Relaxed structures: Fm-3m MgSe(100) on R-3m CdCN2(01-12)

4 cells of MgSe(100) on 3 of CdCN2(01-12), with [001] along [01-1-1]; the film is strained by −2.8% and −3.3% in the plane and +2.0% along its normal. The learned potential PET-MAD placed the film on the substrate, for up to three pairs of terminations. DFT then relaxed up to 6 Å on each side of the interface, with the rest of the substrate held and the rest of the film rigid, and the same atoms of each slab alone.

The strained slab of Fm-3m MgSe(100) alone (28 Mg and 28 Se atoms), relaxed in r2SCAN+rVV10:
56
Lattice="0 5.2726 0 -10.5986 0 0 0 0 30.24" pbc="T T F"
Se -8.843 1.646 6.684
Se -3.544 1.646 6.684
Se -6.193 4.283 6.684
Se -0.894 4.283 6.684
Mg -6.194 1.646 6.945
Mg -0.894 1.646 6.945
Mg -8.843 4.283 6.945
Mg -3.544 4.283 6.945
Mg -8.844 1.647 9.483
Mg -3.544 1.647 9.483
Mg -6.194 4.283 9.483
Mg -0.895 4.283 9.483
Se -6.194 1.647 9.591
Se -0.895 1.647 9.591
Se -8.844 4.283 9.591
Se -3.545 4.283 9.591
Se -8.841 1.647 12.34
Mg -6.192 1.647 12.34
Se -3.542 1.647 12.34
Mg -0.892 1.647 12.34
Mg -8.841 4.284 12.34
Se -6.192 4.284 12.34
Mg -3.542 4.284 12.34
Se -0.892 4.284 12.34
Mg -8.841 1.647 15.12
Se -6.192 1.647 15.12
Mg -3.542 1.647 15.12
Se -0.892 1.647 15.12
Se -8.841 4.284 15.12
Mg -6.192 4.284 15.12
Se -3.542 4.284 15.12
Mg -0.892 4.284 15.12
Se -8.841 1.647 17.899
Mg -6.192 1.647 17.899
Se -3.542 1.647 17.899
Mg -0.892 1.647 17.899
Mg -8.841 4.284 17.899
Se -6.192 4.284 17.899
Mg -3.542 4.284 17.899
Se -0.892 4.284 17.899
Se -6.192 1.645 20.63
Se -0.893 1.645 20.63
Se -8.841 4.282 20.63
Se -3.542 4.282 20.63
Mg -8.84 1.647 20.757
Mg -3.541 1.647 20.757
Mg -6.191 4.283 20.757
Mg -0.891 4.283 20.757
Mg -6.185 1.65 23.296
Mg -0.886 1.65 23.296
Mg -8.835 4.286 23.296
Mg -3.536 4.286 23.296
Se -8.834 1.649 23.534
Se -3.535 1.649 23.534
Se -6.185 4.285 23.534
Se -0.885 4.285 23.534
